Relaxed structures: amorphous Sn56In20Si15Ga9 oxide

A learned potential made each cell by melting and quenching, and DFT then relaxed it at 0 K.

A cell of the glass, with its volume free (Ga3In7O63Si5Sn19), relaxed in r2SCAN+rVV10:
97
Lattice="10.5961 0 0 0 10.5961 0 0 0 10.5961" pbc="T T T"
O 9.658 0.429 0.189
O 10.58 3.216 0.212
Sn 1.16 6.834 0.325
Sn 8.585 7.495 0.283
O 6.47 4.233 0.36
In 8.66 4.238 0.473
O 5.426 1.73 0.617
O 10.423 8.338 0.814
O 4.385 9.927 0.873
O 4.067 4.437 0.987
In 1.888 3.592 1.099
Sn 4.416 7.829 1.28
Ga 2.641 10.522 1.323
In 7.942 0.216 1.409
O 2.45 7.976 1.416
Si 5.548 4.74 1.631
O 7.653 8.661 1.553
O 0.856 5.453 1.812
O 8.614 5.943 1.767
O 5.773 6.325 1.793
O 3.069 1.703 1.893
O 8.462 2.323 1.889
Sn 5.004 1.946 2.688
O 0.377 1.911 2.788
O 5.748 3.782 2.919
O 6.491 0.625 2.995
In 7.061 7.406 3.142
O 5.034 8.448 3.067
O 2.093 10.273 3.06
Si 9.455 2.346 3.203
O 2.468 3.72 3.256
Sn 10.151 5.698 3.302
O 3.4 6.253 3.729
O 10.575 7.669 3.683
Sn 2.126 1.707 3.813
O 9.508 3.844 3.856
Ga 1.356 8.848 3.898
O 7.962 9.053 4.135
O 8.865 1.268 4.35
Si 2.632 4.973 4.303
O 4.064 1.577 4.376
O 8.585 6.385 4.414
O 1.042 5.273 4.761
O 6.01 6.53 4.767
Sn 7.049 0.045 4.864
Sn 4.39 7.709 4.876
O 0.169 9.834 4.996
O 2.492 8.287 5.223
Sn 9.366 8.298 5.367
O 5.286 9.599 5.385
O 1.115 1.988 5.537
O 3.336 4.419 5.648
O 6.694 3.671 5.909
Sn 7.392 5.651 5.947
Sn 10.164 0.77 6.052
In 0.266 3.971 6.234
O 6.442 1.113 6.448
O 8.594 10.082 6.47
O 7.999 7.476 6.724
O 9.434 2.46 6.773
Sn 4.758 3.716 6.772
O 9.154 5.058 6.821
O 0.102 7.908 6.842
O 3.792 1.886 6.979
O 4.126 7.493 7.007
Sn 4.72 0.011 7.055
Sn 2.127 7.976 7.264
O 5.975 5.546 7.407
O 2.789 9.965 7.418
Sn 7.57 2.622 7.49
O 1.669 5.954 7.542
O 1.269 3.467 8.045
O 6.106 9.204 7.958
In 9.471 6.701 8.084
O 0.306 0.633 8.229
Ga 7.793 9.878 8.281
O 5.828 2.949 8.39
O 3.792 4.515 8.427
Sn 5.674 7.253 8.412
In 2.403 1.286 8.492
Si 2.16 4.772 8.53
O 8.154 1.053 8.627
O 4.546 0.528 9.068
O 8.568 3.502 9.106
O 9.08 8.799 9.122
O 1.392 8.097 9.219
Sn 9.845 1.97 9.437
O 7.379 6.799 9.446
Sn 0.212 9.638 9.848
O 2.894 2.623 10.018
Sn 4.746 3.355 9.978
O 9.917 6.12 10.022
O 4.467 7.38 9.966
O 1.988 5.22 10.087
O 1.788 0.132 10.35
O 6.782 10.263 10.337
Si 5.303 0.245 10.442

A cell of the glass, with its volume free (Ga3In7O65Si6Sn19), relaxed in r2SCAN+rVV10:
100
Lattice="10.7553 0 0 0 10.7553 0 0 0 10.7553" pbc="T T T"
Sn 8.256 3.541 0.024
Si 6.6 6.385 0.14
O 5.846 10.373 0.113
O 8.161 6.823 0.336
O 1.369 1.177 0.443
O 9.856 4.803 0.414
Si 10.511 1.048 0.624
O 6.513 4.798 0.584
Sn 9.068 8.63 0.586
In 2.604 10.01 0.64
O 5.66 7.436 0.897
O 2.236 4.279 0.976
Sn 2.926 2.329 1.188
Si 6.417 10.275 1.626
O 3.751 0.632 1.768
O 7.824 9.487 1.816
O 3.065 8.342 1.911
O 8.038 3.396 2.037
O 10.292 7.569 1.954
O 6.591 1.052 2.18
O 10.01 1.265 2.177
In 9.628 5.545 2.259
O 0.974 10.08 2.308
O 4.343 3.196 2.575
Sn 6.137 4.208 2.681
Sn 4.817 7.669 2.736
O 5.368 9.633 2.728
Sn 1.256 8.175 2.833
O 1.958 2.459 2.943
O 4.717 5.651 2.863
O 7.648 5.801 3.012
Sn 2.73 4.558 3.073
Sn 8.156 1.758 3.21
O 0.377 4.593 3.281
O 2.148 6.471 3.425
Sn 0.897 0.958 3.702
In 4.37 0.641 3.796
O 6.536 7.809 4.085
O 6.709 2.957 4.251
O 8.422 0.126 4.353
O 2.541 10.524 4.44
O 9.621 2.346 4.469
Si 7.712 6.495 4.509
O 4.162 7.51 4.795
O 0.805 8.177 4.801
O 8.697 7.808 4.966
Sn 10.682 4.02 5.117
O 3.018 4.691 5.084
O 8.957 5.366 5.126
O 5.86 0.166 5.241
Sn 7.293 9.475 5.191
O 0.116 0.024 5.305
O 4.159 2.115 5.428
O 1.19 2.447 5.381
Ga 2.485 6.492 5.365
O 6.539 5.918 5.544
Si 5.391 7.108 5.833
O 0.78 5.716 6.012
Sn 9.332 1.043 6.127
Sn 1.628 9.622 6.054
Sn 5.931 2.058 6.227
Sn 10.2 7.2 6.183
In 2.696 3.072 6.541
O 6.233 8.352 6.548
O 7.781 2.091 6.76
O 2.385 7.817 6.795
O 9.953 3.346 6.859
O 8.389 10.041 6.857
In 8.099 4.462 7.017
O 4.552 6.495 7.078
O 0.07 8.838 7.243
O 2.641 0.046 7.285
O 6.144 3.904 7.406
O 9.007 6.453 7.602
O 5.176 0.838 7.997
O 10.17 0.877 8.016
O 3.628 4.011 8.044
Ga 5.076 5.19 8.252
Si 3.849 10.579 8.304
O 4.346 9.014 8.463
Ga 10.335 2.699 8.639
In 6.338 8.474 8.636
Sn 9.622 9.75 8.596
O 1.354 3.075 8.738
Sn 2.733 7.469 8.766
O 8.911 4.115 8.961
O 1.297 5.974 9.079
O 6.388 6.41 9.236
In 9.959 6.044 9.458
O 3.853 6.004 9.637
O 7.902 9.323 9.553
Sn 2.499 4.42 9.681
O 3.542 0.404 9.79
O 10.159 8.085 9.755
O 1.966 8.863 9.85
Sn 5.363 1.392 10.032
O 7.103 2.173 10.002
O 4.116 2.925 10.444
O 9.826 2.211 10.467
O 10.004 10.403 10.71

A cell of the glass, with its volume free (Ga3In7O65Si5Sn20), relaxed in r2SCAN+rVV10:
100
Lattice="10.8765 0 0 0 10.8765 0 0 0 10.8765" pbc="T T T"
O 1.876 10.096 0.058
In 7.461 0.482 0.275
O 9.867 4.444 0.399
Sn 1.499 8.1 0.412
O 9.379 10.517 0.359
O 1.097 6.164 0.574
Sn 2.672 4.841 0.734
In 6.374 3.362 0.869
O 0.202 1.965 1.029
O 9.205 7.011 1.027
O 8.376 2.308 1.17
Si 9.872 3.063 1.206
O 5.909 1.417 1.288
O 7.166 9.46 1.285
O 4.588 10.007 1.398
Ga 4.075 0.941 1.535
Sn 9.132 8.956 1.594
O 0.233 8.979 1.703
O 2.864 7.999 1.765
O 3.552 2.724 1.994
O 1.335 4.184 2.183
O 3.914 5.377 2.186
O 5.65 7.62 2.237
Si 5.766 9.21 2.167
In 10.675 5.698 2.431
O 2.472 0.433 2.613
O 9.666 3.648 2.748
Sn 1.679 2.287 2.822
O 6.44 3.715 2.895
Ga 4.059 7.052 2.939
In 1.839 9.318 3.171
Sn 8.051 2.615 3.368
O 8.081 0.709 3.646
O 0.718 7.209 3.602
O 8.811 8.905 3.613
In 4.44 3.931 3.681
O 5.916 9.803 3.722
O 0.15 1.952 4.054
O 9.297 6.017 4.119
O 3.469 8.369 4.129
O 2.713 2.974 4.512
O 4.668 5.84 4.687
Sn 10.174 7.917 4.819
O 0.652 9.557 4.906
Sn 7.593 10.138 4.872
O 8.11 3.454 5.122
O 5.112 2.872 5.503
Sn 4.532 9.289 5.469
O 3.292 0.002 5.579
Si 0.107 2.127 5.642
O 5.949 7.908 5.782
Sn 9.202 4.976 5.851
Si 5.569 6.36 5.936
Sn 3.368 1.968 6.124
O 9.717 1.36 6.225
O 6.916 5.474 6.178
O 8.821 9.272 6.217
O 5.999 10.472 6.195
O 1.369 1.357 6.338
O 0.064 3.715 6.278
O 9.964 6.718 6.45
Sn 6.647 3.488 6.629
Sn 1.55 10.15 6.642
O 7.321 1.608 6.836
O 2.968 8.577 6.791
O 4.826 6.217 7.443
O 0.011 9.112 7.417
O 2.722 3.217 7.617
O 8.458 3.931 7.592
O 1.73 5.815 7.671
O 4.441 1.244 7.932
Si 9.222 9.402 7.943
Sn 9.044 1.949 8.015
Sn 6.311 0.446 8.052
Sn 3.185 7.123 8.231
In 0.145 7.171 8.18
O 5.497 3.748 8.31
Sn 0.927 4.046 8.34
O 7.505 9.63 8.316
O 2.01 0.027 8.472
O 9.659 0.023 8.588
O 10.252 5.387 8.913
O 10.75 2.414 8.999
O 9.326 8.097 9.044
O 4.404 8.614 9.017
Sn 3.825 2.764 9.251
O 1.715 8.015 9.315
O 7.488 1.607 9.373
Sn 5.574 5.436 9.442
Ga 6.266 8.698 9.353
O 6.851 7.009 9.618
Sn 3.478 10.31 9.7
O 5.69 10.487 9.835
O 2.113 3.73 10.024
O 3.754 6.138 9.953
In 0.271 0.484 10.194
Sn 8.849 5.921 10.26
O 7.237 4.716 10.423
O 3.549 1.251 10.548
O 4.655 3.943 10.715

A cell of the glass, with its volume free (Ga3In7O63Si5Sn19), relaxed in r2SCAN+rVV10:
97
Lattice="10.7114 0 0 0 10.7114 0 0 0 10.7114" pbc="T T T"
O 5.467 2.441 0.003
O 3.136 7.244 0.139
In 9.853 9.282 0.146
Sn 7.088 1.203 0.161
Sn 2.031 0.535 0.253
In 5.192 4.507 0.338
Sn 1.192 6.865 0.25
O 7.337 4.885 0.378
O 1.565 9.295 0.954
O 6.423 10.341 1.102
O 10.25 7.505 1.349
Sn 8.59 3.797 1.379
O 1.387 1.99 1.496
O 3.515 4.144 1.618
Sn 1.463 4.04 1.727
O 9.684 10.496 1.869
O 3.24 0.259 2.044
Ga 3.088 9.041 1.961
O 7.439 2.248 2.08
O 1.524 6.048 2.134
O 10.288 3.852 2.257
O 4.787 8.616 2.44
O 5.457 5.309 2.46
Si 6.115 9.59 2.491
O 7.323 8.594 2.897
O 8.173 5.094 2.997
Si 4.249 4.404 3.114
In 6.776 6.683 3.236
Sn 0.403 7.396 3.165
Sn 2.259 1.445 3.309
Si 9.934 10.436 3.43
O 2.24 8.214 3.483
O 4.853 2.952 3.572
O 2.15 3.422 3.593
O 5.851 0.061 3.653
Sn 6.583 1.981 3.857
O 0.679 0.334 3.998
O 9.934 8.849 4.014
O 3.504 5.397 4.225
O 8.862 0.582 4.355
O 0.055 5.993 4.517
Sn 9.161 4.81 4.72
O 5.529 7.275 4.931
Sn 3.544 7.394 4.879
O 7.97 3.087 4.997
O 10.629 3.348 5.031
O 3.022 1.129 5.099
O 7.995 6.547 5.19
In 1.675 4.632 5.312
In 4.796 0.086 5.642
O 3.509 9.213 5.679
O 6.2 1.532 5.789
Sn 9.56 1.84 5.772
O 5.703 4.415 5.904
O 2.089 6.688 6.041
In 9.031 8.416 5.964
In 1.709 10.594 6.111
Sn 6.401 6.259 6.497
O 0.413 9.07 6.481
O 9.147 4.539 6.782
O 7.835 9.813 6.834
O 2.618 3.728 6.948
O 0.118 0.984 7.026
Sn 6.865 3.102 7.024
O 9.855 6.939 7.207
Ga 4.308 4.379 7.33
O 4.478 6.327 7.267
O 8.43 1.947 7.487
O 3.707 0.223 7.602
Sn 1.053 7.568 7.572
O 5.096 2.784 7.934
Si 9.93 5.411 7.895
O 7.218 7.432 7.869
O 0.889 5.471 7.992
O 6.834 4.883 8.122
O 2.771 8.43 8.353
Si 3.792 9.694 8.639
O 0.036 3.168 8.698
O 5.154 8.789 8.694
Sn 7.184 9.427 8.68
Sn 1.87 3.812 8.901
Sn 9.838 1.463 8.961
O 6.182 0.516 9.116
Ga 4.544 1.589 9.243
O 3.691 4.83 9.225
Sn 4.133 6.929 9.168
O 9.358 5.488 9.392
O 0.367 7.89 9.476
Sn 7.566 6.279 9.59
O 2.746 2.126 9.692
O 8.578 10.676 9.696
O 0.41 0.206 9.868
O 8.031 8.214 10.142
O 3.659 10.436 10.078
O 5.667 6.445 10.27
O 8.681 2.413 10.508
O 1.248 4.821 10.586
